Relaxed structures from a DFT study of an adlayer of Me-amd on Ru(10-15)

They can include metastable forms and reference structures, such as a clean host or a free molecule. Learned potentials proposed many of the starting structures, and made any amorphous part.

A slab (C4H9N2Ru100), relaxed in rev-vdW-DF2 with the first 50 atoms held:
115
Lattice="14.2115 0 0 -6.4626 11.9131 0 0 0 25" pbc="T T F"
Ru 7.378 0.919 6
Ru 6.086 3.301 6
Ru 4.793 5.684 6
Ru 3.501 8.067 6
Ru 2.208 10.449 6
Ru 0.273 0.148 6.134
Ru -1.02 2.53 6.134
Ru -2.312 4.913 6.134
Ru -3.605 7.296 6.134
Ru -4.897 9.678 6.134
Ru 4.793 1.058 6.803
Ru 3.501 3.441 6.803
Ru 2.208 5.824 6.803
Ru 0.916 8.206 6.803
Ru -0.377 10.589 6.803
Ru 11.899 0.287 6.937
Ru 10.607 2.67 6.937
Ru 9.314 5.053 6.937
Ru 8.022 7.435 6.937
Ru 6.729 9.818 6.937
Ru 2.208 1.198 7.607
Ru 0.916 3.581 7.607
Ru -0.377 5.963 7.607
Ru -1.669 8.346 7.607
Ru -2.962 10.729 7.607
Ru 9.314 0.427 7.741
Ru 8.022 2.81 7.741
Ru 6.729 5.192 7.741
Ru 5.437 7.575 7.741
Ru 4.144 9.957 7.741
Ru -0.377 1.338 8.411
Ru -1.669 3.72 8.411
Ru -2.962 6.103 8.411
Ru -4.254 8.485 8.411
Ru -5.547 10.868 8.411
Ru 6.729 0.567 8.544
Ru 5.437 2.949 8.544
Ru 4.144 5.332 8.544
Ru 2.852 7.714 8.544
Ru 1.559 10.097 8.544
Ru 11.25 1.477 9.214
Ru 9.957 3.86 9.214
Ru 8.665 6.242 9.214
Ru 7.372 8.625 9.214
Ru 6.08 11.008 9.214
Ru 4.144 0.706 9.348
Ru 2.852 3.089 9.348
Ru 1.559 5.471 9.348
Ru 0.267 7.854 9.348
Ru -1.026 10.237 9.348
Ru 8.673 1.619 10.011
Ru 7.378 4.003 10.011
Ru 6.085 6.388 10.011
Ru 4.797 8.77 10.013
Ru 3.505 11.153 10.013
Ru 1.57 0.851 10.113
Ru 0.276 3.235 10.117
Ru -1.016 5.615 10.115
Ru -2.308 7.998 10.114
Ru -3.599 10.379 10.117
Ru 6.079 1.758 10.799
Ru 4.786 4.141 10.8
Ru 3.494 6.523 10.798
Ru 2.199 8.905 10.797
Ru 0.909 11.289 10.798
Ru 13.174 0.977 10.937
Ru 11.884 3.371 10.937
Ru 10.597 5.748 10.948
Ru 9.304 8.122 10.94
Ru 8.001 10.51 10.937
Ru 10.587 1.118 11.734
Ru 3.475 1.887 11.652
Ru 9.299 3.506 11.715
Ru 2.183 4.267 11.652
Ru 8.01 5.883 11.714
Ru 0.892 6.649 11.651
Ru 6.711 8.264 11.734
Ru -0.404 9.037 11.651
Ru 5.413 10.645 11.748
Ru -1.697 11.418 11.652
Ru 0.876 2.023 12.331
Ru -0.412 4.4 12.337
Ru -1.703 6.79 12.338
Ru -3.002 9.174 12.337
Ru -4.292 11.549 12.331
Ru 7.969 1.243 12.473
Ru 6.675 3.623 12.474
Ru 5.385 6.007 12.474
Ru 4.093 8.39 12.473
Ru 2.801 10.774 12.473
Ru 12.593 2.18 13.085
Ru 11.306 4.613 13.123
Ru 10.032 6.963 13.124
Ru 8.694 9.37 13.086
Ru 7.419 11.735 13.089
Ru 5.49 1.435 13.237
Ru 4.196 3.818 13.238
Ru 2.9 6.199 13.235
Ru 1.605 8.579 13.233
Ru 0.316 10.963 13.235
N 10.448 4.35 14.94
N 9.334 6.385 14.936
H 11.67 2.662 15.223
H 8.542 8.313 15.215
H 9.925 2.316 15.34
H 7.327 7.013 15.312
C 9.517 5.163 15.461
C 10.699 3.062 15.586
C 8.366 7.277 15.572
H 7.636 5.098 16.502
H 8.587 3.613 16.644
C 8.655 4.705 16.61
H 10.798 3.16 16.679
H 8.485 7.303 16.668
H 9.05 5.054 17.578

A slab (C4H9N2Ru100), relaxed in rev-vdW-DF2 with the first 50 atoms held:
115
Lattice="14.2115 0 0 -6.4626 11.9131 0 0 0 25" pbc="T T F"
Ru 7.378 0.919 6
Ru 6.086 3.301 6
Ru 4.793 5.684 6
Ru 3.501 8.067 6
Ru 2.208 10.449 6
Ru 0.273 0.148 6.134
Ru -1.02 2.53 6.134
Ru -2.312 4.913 6.134
Ru -3.605 7.296 6.134
Ru -4.897 9.678 6.134
Ru 4.793 1.058 6.803
Ru 3.501 3.441 6.803
Ru 2.208 5.824 6.803
Ru 0.916 8.206 6.803
Ru -0.377 10.589 6.803
Ru 11.899 0.287 6.937
Ru 10.607 2.67 6.937
Ru 9.314 5.053 6.937
Ru 8.022 7.435 6.937
Ru 6.729 9.818 6.937
Ru 2.208 1.198 7.607
Ru 0.916 3.581 7.607
Ru -0.377 5.963 7.607
Ru -1.669 8.346 7.607
Ru -2.962 10.729 7.607
Ru 9.314 0.427 7.741
Ru 8.022 2.81 7.741
Ru 6.729 5.192 7.741
Ru 5.437 7.575 7.741
Ru 4.144 9.957 7.741
Ru -0.377 1.338 8.411
Ru -1.669 3.72 8.411
Ru -2.962 6.103 8.411
Ru -4.254 8.485 8.411
Ru -5.547 10.868 8.411
Ru 6.729 0.567 8.544
Ru 5.437 2.949 8.544
Ru 4.144 5.332 8.544
Ru 2.852 7.714 8.544
Ru 1.559 10.097 8.544
Ru 11.25 1.477 9.214
Ru 9.957 3.86 9.214
Ru 8.665 6.242 9.214
Ru 7.372 8.625 9.214
Ru 6.08 11.008 9.214
Ru 4.144 0.706 9.348
Ru 2.852 3.089 9.348
Ru 1.559 5.471 9.348
Ru 0.267 7.854 9.348
Ru -1.026 10.237 9.348
Ru 8.673 1.62 10.011
Ru 7.378 4.003 10.011
Ru 6.085 6.388 10.011
Ru 4.798 8.77 10.013
Ru 3.505 11.153 10.013
Ru 1.57 0.851 10.113
Ru 0.276 3.235 10.117
Ru -1.015 5.615 10.114
Ru -2.308 7.999 10.114
Ru -3.599 10.379 10.117
Ru 6.079 1.758 10.799
Ru 4.786 4.141 10.8
Ru 3.495 6.523 10.798
Ru 2.199 8.905 10.797
Ru 0.909 11.289 10.798
Ru 13.174 0.977 10.937
Ru 11.884 3.371 10.936
Ru 10.597 5.749 10.947
Ru 9.305 8.122 10.939
Ru 8.001 10.51 10.938
Ru 10.587 1.118 11.735
Ru 3.475 1.887 11.652
Ru 9.299 3.506 11.716
Ru 2.183 4.267 11.652
Ru 8.011 5.883 11.715
Ru 0.892 6.649 11.651
Ru 6.711 8.264 11.734
Ru -0.404 9.037 11.651
Ru 5.414 10.645 11.748
Ru -1.697 11.418 11.652
Ru 0.876 2.023 12.331
Ru -0.411 4.4 12.337
Ru -1.702 6.79 12.337
Ru -3.002 9.174 12.337
Ru -4.292 11.549 12.331
Ru 7.97 1.243 12.474
Ru 6.675 3.624 12.474
Ru 5.385 6.007 12.474
Ru 4.093 8.39 12.473
Ru 2.801 10.774 12.473
Ru 12.592 2.18 13.085
Ru 11.308 4.614 13.123
Ru 10.033 6.963 13.124
Ru 8.693 9.37 13.086
Ru 7.419 11.735 13.089
Ru 5.49 1.435 13.237
Ru 4.196 3.818 13.238
Ru 2.9 6.199 13.235
Ru 1.605 8.579 13.233
Ru 0.316 10.963 13.235
N 9.361 6.398 14.95
N 10.474 4.363 14.953
H 11.699 2.677 15.228
H 8.581 8.332 15.222
H 9.956 2.334 15.381
H 7.364 7.038 15.361
C 9.556 5.183 15.485
C 10.737 3.082 15.606
C 8.41 7.301 15.596
H 7.717 5.162 16.605
H 10.856 3.189 16.696
H 8.627 3.647 16.683
C 8.726 4.737 16.662
H 8.553 7.341 16.688
H 9.174 5.057 17.617

A slab (C4H9N2Ru100), relaxed in rev-vdW-DF2 with the first 50 atoms held:
115
Lattice="14.2115 0 0 -6.4626 11.9131 0 0 0 25" pbc="T T F"
Ru 7.378 0.919 6
Ru 6.086 3.301 6
Ru 4.793 5.684 6
Ru 3.501 8.067 6
Ru 2.208 10.449 6
Ru 0.273 0.148 6.134
Ru -1.02 2.53 6.134
Ru -2.312 4.913 6.134
Ru -3.605 7.296 6.134
Ru -4.897 9.678 6.134
Ru 4.793 1.058 6.803
Ru 3.501 3.441 6.803
Ru 2.208 5.824 6.803
Ru 0.916 8.206 6.803
Ru -0.377 10.589 6.803
Ru 11.899 0.287 6.937
Ru 10.607 2.67 6.937
Ru 9.314 5.053 6.937
Ru 8.022 7.435 6.937
Ru 6.729 9.818 6.937
Ru 2.208 1.198 7.607
Ru 0.916 3.581 7.607
Ru -0.377 5.963 7.607
Ru -1.669 8.346 7.607
Ru -2.962 10.729 7.607
Ru 9.314 0.427 7.741
Ru 8.022 2.81 7.741
Ru 6.729 5.192 7.741
Ru 5.437 7.575 7.741
Ru 4.144 9.957 7.741
Ru -0.377 1.338 8.411
Ru -1.669 3.72 8.411
Ru -2.962 6.103 8.411
Ru -4.254 8.485 8.411
Ru -5.547 10.868 8.411
Ru 6.729 0.567 8.544
Ru 5.437 2.949 8.544
Ru 4.144 5.332 8.544
Ru 2.852 7.714 8.544
Ru 1.559 10.097 8.544
Ru 11.25 1.477 9.214
Ru 9.957 3.86 9.214
Ru 8.665 6.242 9.214
Ru 7.372 8.625 9.214
Ru 6.08 11.008 9.214
Ru 4.144 0.706 9.348
Ru 2.852 3.089 9.348
Ru 1.559 5.471 9.348
Ru 0.267 7.854 9.348
Ru -1.026 10.237 9.348
Ru 8.673 1.619 10.011
Ru 7.378 4.003 10.011
Ru 6.085 6.388 10.011
Ru 4.798 8.77 10.013
Ru 3.505 11.153 10.013
Ru 1.57 0.851 10.113
Ru 0.276 3.235 10.117
Ru -1.015 5.615 10.115
Ru -2.308 7.998 10.114
Ru -3.599 10.379 10.117
Ru 6.079 1.758 10.799
Ru 4.786 4.141 10.8
Ru 3.495 6.523 10.798
Ru 2.199 8.905 10.797
Ru 0.909 11.289 10.798
Ru 13.174 0.977 10.937
Ru 11.884 3.371 10.937
Ru 10.597 5.748 10.947
Ru 9.305 8.123 10.939
Ru 8.001 10.51 10.938
Ru 10.587 1.118 11.735
Ru 3.475 1.886 11.652
Ru 9.299 3.506 11.715
Ru 2.183 4.267 11.652
Ru 8.01 5.883 11.715
Ru 0.892 6.649 11.651
Ru 6.711 8.264 11.734
Ru -0.404 9.037 11.651
Ru 5.414 10.645 11.748
Ru -1.697 11.418 11.652
Ru 0.876 2.023 12.331
Ru -0.411 4.4 12.337
Ru -1.702 6.79 12.337
Ru -3.002 9.174 12.337
Ru -4.292 11.549 12.331
Ru 7.97 1.243 12.474
Ru 6.675 3.623 12.474
Ru 5.385 6.007 12.474
Ru 4.094 8.39 12.473
Ru 2.801 10.774 12.473
Ru 12.593 2.18 13.085
Ru 11.306 4.614 13.124
Ru 10.034 6.964 13.123
Ru 8.693 9.369 13.086
Ru 7.419 11.735 13.089
Ru 5.49 1.435 13.237
Ru 4.196 3.818 13.238
Ru 2.9 6.199 13.235
Ru 1.605 8.579 13.233
Ru 0.316 10.963 13.235
N 10.454 4.357 14.945
N 9.358 6.401 14.948
H 11.65 2.649 15.22
H 8.614 8.346 15.232
H 9.901 2.331 15.344
H 7.371 7.073 15.358
C 9.537 5.18 15.475
C 10.689 3.065 15.588
C 8.421 7.316 15.598
H 8.524 3.643 16.593
C 8.695 4.725 16.64
H 7.716 5.216 16.63
H 10.792 3.16 16.681
H 8.562 7.346 16.69
H 9.18 4.951 17.604

A slab (C4H9N2Ru100), relaxed in rev-vdW-DF2 with the first 50 atoms held:
115
Lattice="14.2115 0 0 -6.4626 11.9131 0 0 0 25" pbc="T T F"
Ru 7.378 0.919 6
Ru 6.086 3.301 6
Ru 4.793 5.684 6
Ru 3.501 8.067 6
Ru 2.208 10.449 6
Ru 0.273 0.148 6.134
Ru -1.02 2.53 6.134
Ru -2.312 4.913 6.134
Ru -3.605 7.296 6.134
Ru -4.897 9.678 6.134
Ru 4.793 1.058 6.803
Ru 3.501 3.441 6.803
Ru 2.208 5.824 6.803
Ru 0.916 8.206 6.803
Ru -0.377 10.589 6.803
Ru 11.899 0.287 6.937
Ru 10.607 2.67 6.937
Ru 9.314 5.053 6.937
Ru 8.022 7.435 6.937
Ru 6.729 9.818 6.937
Ru 2.208 1.198 7.607
Ru 0.916 3.581 7.607
Ru -0.377 5.963 7.607
Ru -1.669 8.346 7.607
Ru -2.962 10.729 7.607
Ru 9.314 0.427 7.741
Ru 8.022 2.81 7.741
Ru 6.729 5.192 7.741
Ru 5.437 7.575 7.741
Ru 4.144 9.957 7.741
Ru -0.377 1.338 8.411
Ru -1.669 3.72 8.411
Ru -2.962 6.103 8.411
Ru -4.254 8.485 8.411
Ru -5.547 10.868 8.411
Ru 6.729 0.567 8.544
Ru 5.437 2.949 8.544
Ru 4.144 5.332 8.544
Ru 2.852 7.714 8.544
Ru 1.559 10.097 8.544
Ru 11.25 1.477 9.214
Ru 9.957 3.86 9.214
Ru 8.665 6.242 9.214
Ru 7.372 8.625 9.214
Ru 6.08 11.008 9.214
Ru 4.144 0.706 9.348
Ru 2.852 3.089 9.348
Ru 1.559 5.471 9.348
Ru 0.267 7.854 9.348
Ru -1.026 10.237 9.348
Ru 8.675 1.623 10.013
Ru 7.381 4.002 10.011
Ru 6.086 6.386 10.011
Ru 4.793 8.771 10.011
Ru 3.505 11.153 10.013
Ru 1.571 0.848 10.117
Ru 0.278 3.233 10.113
Ru -1.017 5.618 10.117
Ru -2.308 7.998 10.114
Ru -3.601 10.381 10.114
Ru 6.079 1.758 10.798
Ru 4.786 4.14 10.799
Ru 3.494 6.523 10.8
Ru 2.202 8.905 10.798
Ru 0.907 11.287 10.797
Ru 13.171 0.98 10.938
Ru 11.881 3.359 10.937
Ru 10.591 5.754 10.937
Ru 9.304 8.131 10.947
Ru 8.012 10.505 10.939
Ru 10.584 1.115 11.748
Ru 3.473 1.888 11.652
Ru 9.294 3.5 11.735
Ru 2.183 4.269 11.652
Ru 8.007 5.889 11.716
Ru 0.89 6.65 11.652
Ru 6.718 8.265 11.715
Ru -0.401 9.031 11.651
Ru 5.418 10.646 11.734
Ru -1.696 11.42 11.651
Ru 0.878 2.019 12.331
Ru -0.417 4.406 12.331
Ru -1.704 6.782 12.337
Ru -2.995 9.173 12.337
Ru -4.295 11.557 12.337
Ru 7.971 1.244 12.473
Ru 6.677 3.625 12.474
Ru 5.383 6.006 12.474
Ru 4.093 8.389 12.474
Ru 2.801 10.773 12.473
Ru 12.589 2.205 13.089
Ru 11.3 4.562 13.085
Ru 10.014 6.997 13.123
Ru 8.742 9.346 13.123
Ru 7.401 11.752 13.086
Ru 5.486 1.433 13.235
Ru 4.198 3.817 13.237
Ru 2.904 6.201 13.238
Ru 1.607 8.581 13.235
Ru 0.312 10.961 13.233
N 9.175 6.746 14.951
N 8.071 8.786 14.952
H 10.383 5.047 15.226
H 7.313 10.727 15.226
H 8.636 4.72 15.368
H 6.082 9.446 15.371
C 8.26 7.569 15.484
C 9.422 5.459 15.6
C 7.131 9.698 15.601
H 7.27 6.035 16.629
H 9.535 5.561 16.692
C 7.432 7.119 16.662
H 6.449 7.602 16.655
H 7.28 9.738 16.692
H 7.924 7.359 17.618

A slab (C4H9N2Ru100), relaxed in rev-vdW-DF2 with the first 50 atoms held:
115
Lattice="14.2115 0 0 -6.4626 11.9131 0 0 0 25" pbc="T T F"
Ru 7.378 0.919 6
Ru 6.086 3.301 6
Ru 4.793 5.684 6
Ru 3.501 8.067 6
Ru 2.208 10.449 6
Ru 0.273 0.148 6.134
Ru -1.02 2.53 6.134
Ru -2.312 4.913 6.134
Ru -3.605 7.296 6.134
Ru -4.897 9.678 6.134
Ru 4.793 1.058 6.803
Ru 3.501 3.441 6.803
Ru 2.208 5.824 6.803
Ru 0.916 8.206 6.803
Ru -0.377 10.589 6.803
Ru 11.899 0.287 6.937
Ru 10.607 2.67 6.937
Ru 9.314 5.053 6.937
Ru 8.022 7.435 6.937
Ru 6.729 9.818 6.937
Ru 2.208 1.198 7.607
Ru 0.916 3.581 7.607
Ru -0.377 5.963 7.607
Ru -1.669 8.346 7.607
Ru -2.962 10.729 7.607
Ru 9.314 0.427 7.741
Ru 8.022 2.81 7.741
Ru 6.729 5.192 7.741
Ru 5.437 7.575 7.741
Ru 4.144 9.957 7.741
Ru -0.377 1.338 8.411
Ru -1.669 3.72 8.411
Ru -2.962 6.103 8.411
Ru -4.254 8.485 8.411
Ru -5.547 10.868 8.411
Ru 6.729 0.567 8.544
Ru 5.437 2.949 8.544
Ru 4.144 5.332 8.544
Ru 2.852 7.714 8.544
Ru 1.559 10.097 8.544
Ru 11.25 1.477 9.214
Ru 9.957 3.86 9.214
Ru 8.665 6.242 9.214
Ru 7.372 8.625 9.214
Ru 6.08 11.008 9.214
Ru 4.144 0.706 9.348
Ru 2.852 3.089 9.348
Ru 1.559 5.471 9.348
Ru 0.267 7.854 9.348
Ru -1.026 10.237 9.348
Ru 8.67 1.623 10.011
Ru 7.383 4.005 10.013
Ru 6.09 6.388 10.013
Ru 4.796 8.767 10.011
Ru 3.501 11.151 10.011
Ru 1.57 0.85 10.115
Ru 0.277 3.233 10.114
Ru -1.014 5.614 10.117
Ru -2.307 7.999 10.113
Ru -3.602 10.383 10.117
Ru 6.08 1.758 10.798
Ru 4.784 4.139 10.797
Ru 3.494 6.523 10.798
Ru 2.201 8.905 10.799
Ru 0.909 11.289 10.8
Ru 13.182 0.983 10.947
Ru 11.889 3.357 10.938
Ru 10.586 5.745 10.938
Ru 9.296 8.124 10.937
Ru 8.006 10.519 10.937
Ru 10.595 1.118 11.715
Ru 3.477 1.883 11.651
Ru 9.296 3.498 11.734
Ru 2.181 4.272 11.651
Ru 7.999 5.88 11.748
Ru 0.888 6.653 11.652
Ru 6.709 8.266 11.735
Ru -0.402 9.034 11.652
Ru 5.422 10.654 11.716
Ru -1.695 11.415 11.652
Ru 0.883 2.025 12.337
Ru -0.417 4.409 12.336
Ru -1.707 6.784 12.331
Ru -3.002 9.171 12.331
Ru -4.289 11.548 12.337
Ru 7.97 1.242 12.474
Ru 6.679 3.625 12.473
Ru 5.386 6.009 12.473
Ru 4.092 8.391 12.474
Ru 2.798 10.771 12.474
Ru 12.62 2.199 13.123
Ru 11.278 4.604 13.086
Ru 10.004 6.97 13.089
Ru 8.716 9.328 13.085
Ru 7.429 11.762 13.124
Ru 5.485 1.433 13.235
Ru 4.19 3.814 13.233
Ru 2.901 6.198 13.235
Ru 1.613 8.582 13.237
Ru 0.319 10.966 13.238
N 11.953 1.643 14.954
N 6.587 11.512 14.95
H 11.211 3.591 15.226
H 7.777 9.8 15.221
H 9.972 2.319 15.386
H 6.028 9.491 15.362
C 12.139 0.426 15.487
C 11.025 2.565 15.607
C 6.821 10.222 15.596
H 4.629 10.815 16.586
H 10.365 0.51 16.716
H 11.184 2.61 16.696
H 6.934 10.32 16.688
C 4.854 11.885 16.666
H 11.851 0.133 17.617

A slab (C8H18N4Ru100), relaxed in rev-vdW-DF2 with the first 50 atoms held:
130
Lattice="14.2115 0 0 -6.4626 11.9131 0 0 0 25" pbc="T T F"
Ru 7.378 0.919 6
Ru 6.086 3.301 6
Ru 4.793 5.684 6
Ru 3.501 8.067 6
Ru 2.208 10.449 6
Ru 0.273 0.148 6.134
Ru -1.02 2.53 6.134
Ru -2.312 4.913 6.134
Ru -3.605 7.296 6.134
Ru -4.897 9.678 6.134
Ru 4.793 1.058 6.803
Ru 3.501 3.441 6.803
Ru 2.208 5.824 6.803
Ru 0.916 8.206 6.803
Ru -0.377 10.589 6.803
Ru 11.899 0.287 6.937
Ru 10.607 2.67 6.937
Ru 9.314 5.053 6.937
Ru 8.022 7.435 6.937
Ru 6.729 9.818 6.937
Ru 2.208 1.198 7.607
Ru 0.916 3.581 7.607
Ru -0.377 5.963 7.607
Ru -1.669 8.346 7.607
Ru -2.962 10.729 7.607
Ru 9.314 0.427 7.741
Ru 8.022 2.81 7.741
Ru 6.729 5.192 7.741
Ru 5.437 7.575 7.741
Ru 4.144 9.957 7.741
Ru -0.377 1.338 8.411
Ru -1.669 3.72 8.411
Ru -2.962 6.103 8.411
Ru -4.254 8.485 8.411
Ru -5.547 10.868 8.411
Ru 6.729 0.567 8.544
Ru 5.437 2.949 8.544
Ru 4.144 5.332 8.544
Ru 2.852 7.714 8.544
Ru 1.559 10.097 8.544
Ru 11.25 1.477 9.214
Ru 9.957 3.86 9.214
Ru 8.665 6.242 9.214
Ru 7.372 8.625 9.214
Ru 6.08 11.008 9.214
Ru 4.144 0.706 9.348
Ru 2.852 3.089 9.348
Ru 1.559 5.471 9.348
Ru 0.267 7.854 9.348
Ru -1.026 10.237 9.348
Ru 8.677 1.623 10.013
Ru 7.377 3.999 10.017
Ru 6.08 6.382 10.023
Ru 4.788 8.768 10.018
Ru 3.505 11.153 10.013
Ru 1.572 0.847 10.12
Ru 0.281 3.236 10.115
Ru -1.017 5.62 10.12
Ru -2.308 7.997 10.116
Ru -3.602 10.381 10.115
Ru 6.077 1.762 10.794
Ru 4.788 4.143 10.776
Ru 3.497 6.523 10.776
Ru 2.204 8.902 10.794
Ru 0.906 11.288 10.793
Ru 13.171 0.979 10.938
Ru 11.881 3.36 10.938
Ru 10.587 5.755 10.94
Ru 8.01 10.501 10.942
Ru 9.299 8.128 10.952
Ru 2.196 4.276 11.648
Ru 10.585 1.115 11.748
Ru 3.473 1.898 11.651
Ru 9.292 3.497 11.736
Ru 8 5.881 11.716
Ru 0.899 6.644 11.651
Ru 6.708 8.263 11.715
Ru -0.405 9.025 11.652
Ru 5.414 10.646 11.735
Ru -1.705 11.42 11.652
Ru 0.873 2.017 12.331
Ru -0.421 4.402 12.332
Ru -1.708 6.782 12.342
Ru -2.998 9.172 12.339
Ru -4.298 11.553 12.341
Ru 7.97 1.244 12.471
Ru 6.65 3.626 12.481
Ru 5.342 5.984 12.489
Ru 4.078 8.367 12.481
Ru 2.8 10.773 12.472
Ru 12.593 2.206 13.092
Ru 11.304 4.561 13.087
Ru 10.014 6.993 13.126
Ru 8.737 9.347 13.127
Ru 7.401 11.757 13.088
Ru 5.503 1.409 13.228
Ru 1.595 8.609 13.228
Ru 0.31 10.961 13.225
Ru 4.167 3.804 13.308
Ru 2.874 6.184 13.308
N 9.104 6.702 14.919
N 7.992 8.74 14.918
N 3.326 3.564 15.146
H 10.303 5.002 15.213
N 2.229 5.618 15.152
H 5.971 9.358 15.238
H 7.186 10.659 15.21
H 8.556 4.663 15.26
C 8.15 7.504 15.416
H 2.794 1.526 15.509
H 4.537 1.895 15.517
C 9.324 5.402 15.55
H 0.248 6.324 15.535
H 1.536 7.555 15.543
C 7.002 9.616 15.54
C 2.384 4.379 15.648
C 3.544 2.277 15.813
C 1.294 6.519 15.834
H 6.217 7.409 16.352
H 7.164 5.923 16.508
C 7.23 7.016 16.508
H 9.38 5.479 16.648
H 7.082 9.614 16.64
H 1.306 2.806 16.651
C 1.47 3.886 16.745
H 0.493 4.377 16.685
H 3.546 2.374 16.911
H 1.383 6.458 16.93
H 7.57 7.341 17.505
H 1.888 4.08 17.747

A slab (C8H18N4Ru100), relaxed in rev-vdW-DF2 with the first 50 atoms held:
130
Lattice="14.2115 0 0 -6.4626 11.9131 0 0 0 25" pbc="T T F"
Ru 7.378 0.919 6
Ru 6.086 3.301 6
Ru 4.793 5.684 6
Ru 3.501 8.067 6
Ru 2.208 10.449 6
Ru 0.273 0.148 6.134
Ru -1.02 2.53 6.134
Ru -2.312 4.913 6.134
Ru -3.605 7.296 6.134
Ru -4.897 9.678 6.134
Ru 4.793 1.058 6.803
Ru 3.501 3.441 6.803
Ru 2.208 5.824 6.803
Ru 0.916 8.206 6.803
Ru -0.377 10.589 6.803
Ru 11.899 0.287 6.937
Ru 10.607 2.67 6.937
Ru 9.314 5.053 6.937
Ru 8.022 7.435 6.937
Ru 6.729 9.818 6.937
Ru 2.208 1.198 7.607
Ru 0.916 3.581 7.607
Ru -0.377 5.963 7.607
Ru -1.669 8.346 7.607
Ru -2.962 10.729 7.607
Ru 9.314 0.427 7.741
Ru 8.022 2.81 7.741
Ru 6.729 5.192 7.741
Ru 5.437 7.575 7.741
Ru 4.144 9.957 7.741
Ru -0.377 1.338 8.411
Ru -1.669 3.72 8.411
Ru -2.962 6.103 8.411
Ru -4.254 8.485 8.411
Ru -5.547 10.868 8.411
Ru 6.729 0.567 8.544
Ru 5.437 2.949 8.544
Ru 4.144 5.332 8.544
Ru 2.852 7.714 8.544
Ru 1.559 10.097 8.544
Ru 11.25 1.477 9.214
Ru 9.957 3.86 9.214
Ru 8.665 6.242 9.214
Ru 7.372 8.625 9.214
Ru 6.08 11.008 9.214
Ru 4.144 0.706 9.348
Ru 2.852 3.089 9.348
Ru 1.559 5.471 9.348
Ru 0.267 7.854 9.348
Ru -1.026 10.237 9.348
Ru 8.677 1.623 10.013
Ru 7.377 3.999 10.017
Ru 6.08 6.382 10.023
Ru 4.788 8.768 10.018
Ru 3.505 11.153 10.013
Ru 1.572 0.847 10.121
Ru 0.281 3.236 10.115
Ru -1.017 5.62 10.121
Ru -2.308 7.997 10.116
Ru -3.602 10.381 10.115
Ru 6.077 1.762 10.794
Ru 4.789 4.143 10.774
Ru 3.497 6.523 10.775
Ru 2.204 8.902 10.794
Ru 0.906 11.287 10.793
Ru 13.172 0.979 10.938
Ru 11.881 3.36 10.938
Ru 10.587 5.755 10.94
Ru 8.01 10.501 10.942
Ru 9.299 8.128 10.952
Ru 2.197 4.277 11.649
Ru 10.585 1.115 11.749
Ru 3.473 1.899 11.652
Ru 9.292 3.497 11.736
Ru 7.999 5.881 11.716
Ru 0.9 6.643 11.652
Ru 6.708 8.263 11.716
Ru -0.405 9.025 11.652
Ru 5.414 10.645 11.736
Ru -1.704 11.42 11.652
Ru 0.874 2.017 12.332
Ru -0.42 4.403 12.332
Ru -1.708 6.782 12.342
Ru -2.998 9.172 12.339
Ru -4.298 11.553 12.341
Ru 7.97 1.244 12.471
Ru 6.65 3.625 12.481
Ru 5.342 5.984 12.488
Ru 4.078 8.367 12.481
Ru 2.8 10.773 12.472
Ru 12.593 2.206 13.092
Ru 11.305 4.561 13.087
Ru 10.013 6.993 13.126
Ru 8.737 9.347 13.126
Ru 7.4 11.756 13.087
Ru 5.502 1.408 13.227
Ru 1.594 8.609 13.228
Ru 0.31 10.961 13.225
Ru 4.167 3.804 13.308
Ru 2.874 6.183 13.308
N 9.096 6.702 14.917
N 7.991 8.742 14.917
N 3.397 3.599 15.179
H 8.533 4.665 15.244
H 10.283 4.993 15.216
N 2.283 5.644 15.179
H 5.976 9.382 15.241
H 7.206 10.669 15.216
C 8.144 7.505 15.413
H 4.65 1.961 15.544
C 9.303 5.397 15.544
H 1.578 7.583 15.541
C 7.01 9.627 15.543
H 2.915 1.565 15.624
H 0.309 6.335 15.617
C 2.473 4.422 15.703
C 3.665 2.336 15.873
C 1.362 6.552 15.87
H 7.084 5.923 16.422
H 6.237 7.476 16.416
C 7.224 7.007 16.501
H 9.347 5.471 16.643
H 7.093 9.623 16.643
H 1.484 2.871 16.828
H 0.627 4.419 16.815
C 1.62 3.958 16.859
H 3.715 2.464 16.966
H 1.493 6.524 16.964
H 7.623 7.229 17.506
H 2.071 4.217 17.831
